Relaxed structures: Fm-3m CaTe(100) on Ibam Ba2ZnSb2(010)

5 cells of CaTe(100) on 2 of Ba2ZnSb2(010), with [031] along [101]; the film is strained by +1.3% and −2.0% in the plane and +0.3% along its normal. The learned potential PET-MAD placed the film on the substrate, for up to three pairs of terminations. DFT then relaxed up to 6 Å on each side of the interface, with the rest of the substrate held and the rest of the film rigid, and the same atoms of each slab alone.

The interface (32 Ba, 30 Ca, 32 Sb, 30 Te and 16 Zn atoms), relaxed in r2SCAN+rVV10:
140
Lattice="6.9684 7.2047 0 -6.9684 7.2047 0 0 0 57.6" pbc="T T F"
Ba 0.003 5.69 6.684
Ba -3.479 8.738 6.686
Ba 3.49 8.738 6.686
Ba 0.003 12.895 6.684
Sb 0.005 2.134 7.031
Sb -3.48 5.096 7.03
Sb 3.488 5.096 7.03
Sb 0.005 9.339 7.031
Zn -1.739 3.614 8.602
Zn 1.747 3.612 8.601
Zn -1.739 10.819 8.602
Zn 1.747 10.817 8.601
Sb 0.005 5.089 10.12
Sb -3.478 9.333 10.119
Sb 3.49 9.333 10.119
Sb 0.005 12.294 10.12
Ba 0.007 1.453 10.529
Ba -3.482 5.762 10.533
Ba 3.486 5.762 10.533
Ba 0.007 8.658 10.529
Ba 0 5.066 13.7
Ba -3.484 9.344 13.7
Ba 3.484 9.344 13.7
Ba 0 12.271 13.7
Sb 0 1.48 14.074
Sb -3.484 5.725 14.074
Sb 3.484 5.725 14.074
Sb 0 8.684 14.074
Zn -5.226 7.205 15.639
Zn -1.742 7.205 15.639
Zn 1.742 7.205 15.639
Zn 5.226 7.205 15.639
Sb 0 5.725 17.204
Sb -3.484 8.684 17.204
Sb 3.484 8.684 17.204
Sb 0 12.93 17.204
Ba 0 2.139 17.578
Ba -3.484 5.066 17.578
Ba 3.484 5.066 17.578
Ba 0 9.344 17.578
Ba 0 5.741 20.787
Ba -3.484 8.668 20.787
Ba 3.484 8.668 20.787
Ba 0 12.946 20.787
Sb 0 2.123 21.161
Sb -3.484 5.082 21.161
Sb 3.484 5.082 21.161
Sb 0 9.328 21.161
Zn -1.742 3.602 22.726
Zn 1.742 3.602 22.726
Zn -1.742 10.807 22.726
Zn 1.742 10.807 22.726
Sb 0 5.082 24.291
Sb -3.484 9.327 24.291
Sb 3.484 9.328 24.291
Sb 0 12.287 24.291
Ba 0 1.464 24.665
Ba -3.484 5.741 24.665
Ba 3.484 5.741 24.665
Ba 0 8.668 24.665
Ba 0.003 5.052 27.835
Ba -3.475 9.315 27.864
Ba 3.465 9.307 27.859
Ba -0.009 12.289 27.89
Sb 3.499 5.727 28.192
Sb -0.005 8.672 28.224
Sb 0.004 1.496 28.251
Sb -3.504 5.681 28.268
Zn -5.226 7.213 29.84
Zn -1.733 7.175 29.798
Zn 1.717 7.172 29.78
Zn 5.229 7.217 29.806
Sb 0.056 5.599 31.317
Sb -3.387 8.595 31.391
Sb 3.379 8.645 31.389
Sb -0.06 13.048 31.457
Ba -3.499 4.937 31.644
Ba 3.487 5.044 31.577
Ba 0.018 2.17 31.703
Ba -0.011 9.275 31.699
Te -1.849 3.217 34.79
Ca 6.555 7.074 34.819
Ca 2.535 8.743 34.816
Te 1.056 11.535 34.886
Ca 0.799 4.722 34.953
Te 3.715 5.837 34.991
Te -0.466 7.565 34.987
Te -4.861 8.938 35.002
Ca -3.271 6.182 35.185
Ca -1.982 10.217 35.172
Ca -1.845 3.066 38.05
Te 0.894 4.563 38.144
Te 6.484 7.354 38.076
Te 2.364 8.833 38.104
Ca -4.732 8.875 38.145
Ca 0.947 11.68 38.099
Te -3.254 5.986 38.197
Ca 3.698 5.962 38.162
Ca -0.438 7.446 38.151
Te -1.887 10.287 38.213
Te -1.868 3.082 41.316
Ca 0.92 4.523 41.316
Ca -3.261 5.964 41.316
Te 3.707 5.964 41.316
Te -0.474 7.404 41.316
Ca 6.494 7.404 41.316
Te -4.655 8.845 41.316
Ca 2.313 8.845 41.316
Ca -1.868 10.286 41.316
Te 0.92 11.727 41.316
Ca -1.868 3.082 44.507
Te 0.92 4.523 44.507
Te -3.261 5.964 44.507
Ca 3.707 5.964 44.507
Ca -0.474 7.404 44.507
Te 6.494 7.404 44.507
Ca -4.655 8.845 44.507
Te 2.313 8.845 44.507
Te -1.868 10.286 44.507
Ca 0.92 11.727 44.507
Te -1.865 3.084 47.662
Ca 0.924 4.525 47.716
Ca -3.257 5.966 47.716
Te 3.709 5.966 47.662
Te -0.472 7.407 47.662
Ca 6.499 7.407 47.716
Te -4.653 8.848 47.662
Ca 2.318 8.848 47.716
Ca -1.863 10.289 47.716
Te 0.922 11.73 47.662
Ca -1.864 3.081 50.757
Ca 3.711 5.963 50.757
Ca -0.47 7.404 50.757
Ca -4.651 8.845 50.757
Ca 0.924 11.727 50.757
Te 0.924 4.523 50.926
Te -3.257 5.964 50.926
Te 6.498 7.405 50.926
Te 2.317 8.846 50.926
Te -1.864 10.287 50.926

The strained slab of Fm-3m CaTe(100) alone (30 Ca and 30 Te atoms), relaxed in r2SCAN+rVV10:
60
Lattice="6.9684 7.2047 0 -6.9684 7.2047 0 0 0 30.24" pbc="T T F"
Te -1.863 3.073 7.107
Te 3.71 5.955 7.106
Te -0.468 7.399 7.107
Te -4.648 8.84 7.106
Te 0.927 11.721 7.108
Ca 0.923 4.515 7.277
Ca -3.254 5.957 7.277
Ca 6.5 7.395 7.28
Ca 2.319 8.837 7.278
Ca -1.861 10.278 7.277
Ca -1.863 3.075 10.312
Ca 3.712 5.959 10.312
Ca -0.468 7.399 10.312
Ca -4.65 8.839 10.312
Ca 0.925 11.722 10.313
Te 0.924 4.518 10.368
Te -3.257 5.959 10.368
Te 6.498 7.4 10.369
Te 2.317 8.842 10.366
Te -1.864 10.282 10.368
Te -1.863 3.076 13.524
Ca 0.924 4.517 13.524
Ca -3.257 5.958 13.524
Te 3.711 5.958 13.524
Te -0.469 7.399 13.524
Ca 6.499 7.399 13.524
Te -4.651 8.84 13.524
Ca 2.318 8.84 13.524
Ca -1.863 10.281 13.524
Te 0.924 11.722 13.524
Ca -1.863 3.076 16.715
Te 0.924 4.517 16.715
Te -3.257 5.958 16.715
Ca 3.711 5.958 16.715
Ca -0.469 7.399 16.715
Te 6.499 7.399 16.715
Ca -4.651 8.84 16.715
Te 2.318 8.84 16.715
Te -1.863 10.281 16.715
Ca 0.924 11.722 16.715
Te -1.861 3.079 19.87
Ca 0.929 4.52 19.924
Ca -3.252 5.961 19.924
Te 3.714 5.96 19.87
Te -0.467 7.401 19.87
Ca 6.503 7.402 19.924
Te -4.648 8.842 19.87
Ca 2.322 8.842 19.924
Ca -1.859 10.283 19.924
Te 0.926 11.724 19.87
Ca -1.859 3.076 22.965
Ca 3.716 5.958 22.965
Ca -0.465 7.398 22.965
Ca -4.646 8.839 22.965
Ca 0.928 11.721 22.965
Te 0.928 4.517 23.134
Te -3.253 5.958 23.134
Te 6.503 7.399 23.134
Te 2.322 8.84 23.134
Te -1.859 10.281 23.134
